Relaxed surfaces of AlFe2Cr (F-43m)

Miller indices refer to the conventional cell with roughly a = 5.8 Å. A slab's termination, or an adsorbate's site, needn't be the most stable one. Unless it was free, the lattice is the bulk crystal's, which may come from another functional.

A (110) slab (5 Al, 5 Cr and 10 Fe atoms, net moment 8.1 μB), relaxed in r2SCAN:
20
Lattice="4.1479 0 0 0 5.866 0 0 0 22.5758" pbc="T T F"
Al 0 0.054 7.022
Fe 2.074 1.449 7.149
Cr 2.074 4.329 7.058
Fe 0 2.881 7.259
Fe 2.074 0.008 9.215
Cr 0 1.465 9.209
Fe 0 4.425 9.181
Al 2.074 2.962 9.26
Al 0 0.012 11.288
Fe 2.074 1.468 11.288
Fe 0 2.939 11.288
Cr 2.074 4.43 11.288
Al 2.074 2.962 13.316
Fe 2.074 0.008 13.36
Cr 0 1.465 13.367
Fe 0 4.425 13.394
Fe 0 2.881 15.317
Fe 2.074 1.449 15.427
Cr 2.074 4.329 15.518
Al 0 0.054 15.554

A (100) slab (4 Al, 4 Cr and 8 Fe atoms, net moment 8 μB), relaxed in r2SCAN with the first 8 atoms held:
16
Lattice="4.1479 0 0 0 4.1479 0 0 0 24.5455" pbc="T T F"
Fe 0 0 10.073
Al 2.074 2.074 10.073
Fe 2.074 0 11.54
Cr 0 2.074 11.54
Al 0 0 13.006
Fe 2.074 2.074 13.006
Cr 2.074 0 14.473
Fe 0 2.074 14.473
Al 0 0 7.163
Fe 2.074 2.074 7.28
Cr 2.074 0 8.597
Fe 0 2.074 8.557
Fe 0 0 15.904
Al 2.074 2.074 15.909
Fe 2.074 0 17.439
Cr 0 2.074 17.53

A (111) slab (6 Al, 6 Cr and 12 Fe atoms, net moment 9 μB), relaxed in r2SCAN with the first 10 atoms held:
24
Lattice="4.1479 0 0 0 7.1844 0 0 0 24.4402" pbc="T T F"
Cr 0 2.395 10.527
Cr 2.074 5.987 10.527
Fe 2.074 1.197 11.373
Fe 0 4.79 11.373
Fe 0 0 12.22
Fe 2.074 3.592 12.22
Al 0 2.395 13.067
Al 2.074 5.987 13.067
Cr 2.074 1.197 13.913
Cr 0 4.79 13.913
Cr 0 7.159 7.117
Fe 2.074 5.971 8.146
Fe 0 2.416 8.17
Fe 2.074 1.145 8.762
Fe 0 4.83 8.826
Al 2.074 3.583 9.429
Al 0 0.007 9.711
Fe 0 7.149 14.673
Fe 2.074 3.646 14.892
Fe 0 2.342 15.561
Fe 2.074 6.062 15.752
Al 2.074 1.575 16.538
Al 0 4.575 16.473
Cr 0 7.166 17.139

A (331) slab (8 Al, 8 Cr and 16 Fe atoms, net moment 12.6 μB), relaxed in r2SCAN with the first 12 atoms held:
32
Lattice="4.1479 0 0 2.0739 9.0401 0 0 0 24.7096" pbc="T T F"
Fe 2.074 8.089 10.504
Al 4.148 6.661 10.841
Cr 2.074 5.234 11.177
Fe 4.148 3.806 11.514
Fe 2.074 2.379 11.85
Al 4.148 0.952 12.187
Cr 4.148 8.564 12.523
Fe 2.074 7.137 12.859
Fe 4.148 5.71 13.196
Al 2.074 4.282 13.532
Cr 4.148 2.855 13.869
Fe 2.074 1.427 14.205
Cr 2.074 4.368 7.126
Fe 4.148 2.755 7.671
Fe 2.074 1.397 7.847
Al 2.074 9.019 8.031
Cr 4.148 7.478 8.36
Fe 2.074 6.223 8.898
Fe 4.148 4.79 9.08
Al 2.074 3.354 9.531
Cr 4.148 1.877 9.831
Fe 2.074 0.45 10.169
Fe 4.148 0.018 14.58
Al 4.148 7.63 14.827
Cr 2.074 6.187 15.195
Fe 4.148 4.702 15.669
Fe 2.074 3.287 15.91
Al 4.148 2.017 16.358
Cr 2.074 0.464 16.634
Fe 2.074 8.045 16.78
Fe 4.148 6.68 17.241
Al 2.074 5.198 17.505

A (210) slab (16 Al, 16 Cr and 32 Fe atoms, net moment 28.3 μB), relaxed in r2SCAN:
64
Lattice="5.866 0 0 0 13.1168 0 0 0 24.7734" pbc="T T F"
Al 0.007 0.181 7.155
Fe 3.035 0.088 7.292
Cr 1.529 11.21 7.671
Cr 4.335 4.78 7.791
Fe 4.443 11.27 7.778
Fe 1.447 4.775 7.978
Al 2.865 2.624 8.328
Al 5.834 9.177 8.282
Fe 5.838 2.646 8.509
Fe 2.988 9.242 8.491
Cr 1.545 7.16 8.924
Fe 4.444 7.182 8.999
Fe 1.454 0.715 9.078
Cr 4.378 0.712 9.149
Al 2.904 11.833 9.784
Fe 5.86 11.834 9.765
Fe 2.934 5.252 9.902
Al 5.836 5.273 9.887
Fe 1.45 9.83 10.334
Cr 1.468 3.284 10.419
Fe 4.391 3.273 10.413
Cr 4.412 9.846 10.358
Fe 0.006 7.881 11.016
Al 2.91 7.868 11.013
Al 0.002 1.32 11.112
Fe 2.93 1.333 11.092
Cr 1.452 12.469 11.72
Fe 4.394 12.455 11.712
Fe 1.468 5.914 11.799
Cr 4.378 5.936 11.805
Fe 2.927 10.49 12.344
Al 2.926 3.93 12.42
Fe 5.86 3.938 12.429
Al 5.859 10.498 12.353
Cr 1.445 8.492 12.969
Fe 4.401 8.515 12.974
Fe 1.461 1.973 13.061
Cr 4.385 1.96 13.053
Al 2.935 13.108 13.662
Fe 5.863 13.095 13.682
Fe 2.939 6.547 13.758
Al 5.843 6.56 13.76
Cr 1.479 4.582 14.415
Fe 4.383 4.598 14.44
Cr 4.401 11.144 14.355
Fe 1.458 11.156 14.36
Fe 0.001 9.176 14.872
Al 2.903 9.155 14.886
Fe 2.927 2.595 15.008
Al 5.837 2.595 14.989
Cr 1.445 0.6 15.624
Fe 4.387 0.597 15.695
Fe 1.511 7.247 15.774
Cr 4.478 7.268 15.849
Fe 0.055 5.187 16.283
Fe 2.905 11.782 16.264
Al 5.798 11.804 16.445
Al 2.901 5.251 16.491
Fe 4.38 9.653 16.795
Fe 1.51 3.158 16.996
Cr 1.402 9.648 16.982
Cr 4.462 3.219 17.103
Fe 0.102 1.223 17.482
Al 2.94 1.131 17.619
